Relaxed crystal structures

Bi3OTe2 (P-3m1), relaxed in r2SCAN+rVV10:
{"group": "P-3m1", "cell": {"a": 4.113, "c": 23.931}, "sites": [["Bi", "2c", 0, 0, 0.1443], ["Bi", "2d", "1/3", "2/3", 0.2543], ["Bi", "2d", "1/3", "2/3", 0.538], ["Te", "2c", 0, 0, 0.3313], ["Te", "2d", "1/3", "2/3", 0.0679], ["O", "2d", "1/3", "2/3", 0.7997]]}

Bi4OI (P-3m1), relaxed in r2SCAN+rVV10:
{"group": "P-3m1", "cell": {"a": 4.245, "c": 24.113}, "sites": [["O", "2d", "1/3", "2/3", 0.0339], ["Bi", "2d", "1/3", "2/3", 0.9421], ["I", "2c", 0, 0, 0.1472], ["Bi", "2d", "1/3", "2/3", 0.2775], ["Bi", "2c", 0, 0, 0.3495], ["Bi", "2d", "1/3", "2/3", 0.5358]]}

LaBi2O3 (P-3m1), relaxed in r2SCAN+rVV10:
{"group": "P-3m1", "cell": {"a": 4.014, "c": 17.802}, "sites": [["O", "2d", "1/3", "2/3", 0.0485], ["La", "2d", "1/3", "2/3", 0.9146], ["O", "2c", 0, 0, 0.1557], ["O", "2d", "1/3", "2/3", 0.7345], ["Bi", "2c", 0, 0, 0.2684], ["Bi", "2d", "1/3", "2/3", 0.4488]]}

YBi2O3 (P-3m1), relaxed in r2SCAN+rVV10:
{"group": "P-3m1", "cell": {"a": 3.906, "c": 17.539}, "sites": [["O", "2d", "1/3", "2/3", 0.0472], ["Y", "2d", "1/3", "2/3", 0.9219], ["O", "2c", 0, 0, 0.1436], ["O", "2d", "1/3", "2/3", 0.7471], ["Bi", "2c", 0, 0, 0.2581], ["Bi", "2d", "1/3", "2/3", 0.4462]]}

CaBi2O2F (P-3m1), relaxed in r2SCAN+rVV10:
{"group": "P-3m1", "cell": {"a": 3.963, "c": 17.247}, "sites": [["F", "2d", "1/3", "2/3", 0.0442], ["Ca", "2d", "1/3", "2/3", 0.9116], ["O", "2c", 0, 0, 0.1417], ["O", "2d", "1/3", "2/3", 0.7478], ["Bi", "2c", 0, 0, 0.2578], ["Bi", "2d", "1/3", "2/3", 0.4465]]}

BiF (P-3m1), relaxed in r2SCAN:
{"group": "P-3m1", "cell": {"a": 4.128, "c": 18.014}, "sites": [["F", "2d", "1/3", "2/3", 0.9799], ["Bi", "2d", "1/3", "2/3", 0.0987], ["F", "2c", 0, 0, 0.0869], ["F", "2d", "1/3", "2/3", 0.843], ["Bi", "2c", 0, 0, 0.3027], ["Bi", "2d", "1/3", "2/3", 0.4016]]}

LaBi2O3 (P-3m1), relaxed in r2SCAN+rVV10:
{"group": "P-3m1", "cell": {"a": 4.009, "c": 18.546}, "sites": [["O", "2d", "1/3", "2/3", 0.0467], ["La", "2d", "1/3", "2/3", 0.9178], ["O", "2c", 0, 0, 0.1496], ["O", "2d", "1/3", "2/3", 0.7469], ["Bi", "2c", 0, 0, 0.2576], ["Bi", "2d", "1/3", "2/3", 0.5497]]}

BiO (P-3m1), relaxed in r2SCAN+rVV10:
{"group": "P-3m1", "cell": {"a": 3.986, "c": 17.682}, "sites": [["O", "2d", "1/3", "2/3", 0.0437], ["Bi", "2d", "1/3", "2/3", 0.9174], ["O", "2c", 0, 0, 0.1502], ["O", "2d", "1/3", "2/3", 0.7334], ["Bi", "2c", 0, 0, 0.2649], ["Bi", "2d", "1/3", "2/3", 0.4481]]}

Bi2SnTe2F (P-3m1), relaxed in r2SCAN:
{"group": "P-3m1", "cell": {"a": 4.306, "c": 23.654}, "sites": [["F", "2c", 0, 0, 0.0661], ["Sn", "2d", "1/3", "2/3", 0.0847], ["Te", "2d", "1/3", "2/3", 0.8336], ["Bi", "2c", 0, 0, 0.2555], ["Te", "2d", "1/3", "2/3", 0.3298], ["Bi", "2d", "1/3", "2/3", 0.5363]]}

Bi3SnIF (P-3m1), relaxed in r2SCAN+rVV10:
{"group": "P-3m1", "cell": {"a": 4.364, "c": 23.69}, "sites": [["F", "2d", "1/3", "2/3", 0.034], ["Sn", "2d", "1/3", "2/3", 0.9332], ["I", "2c", 0, 0, 0.1492], ["Bi", "2d", "1/3", "2/3", 0.2831], ["Bi", "2c", 0, 0, 0.3541], ["Bi", "2d", "1/3", "2/3", 0.5353]]}

InBi4F (P-3m1), relaxed in r2SCAN+rVV10:
{"group": "P-3m1", "cell": {"a": 4.405, "c": 22.257}, "sites": [["F", "2d", "1/3", "2/3", 0.0328], ["In", "2d", "1/3", "2/3", 0.9334], ["Bi", "2c", 0, 0, 0.1695], ["Bi", "2d", "1/3", "2/3", 0.2449], ["Bi", "2c", 0, 0, 0.3676], ["Bi", "2d", "1/3", "2/3", 0.5571]]}
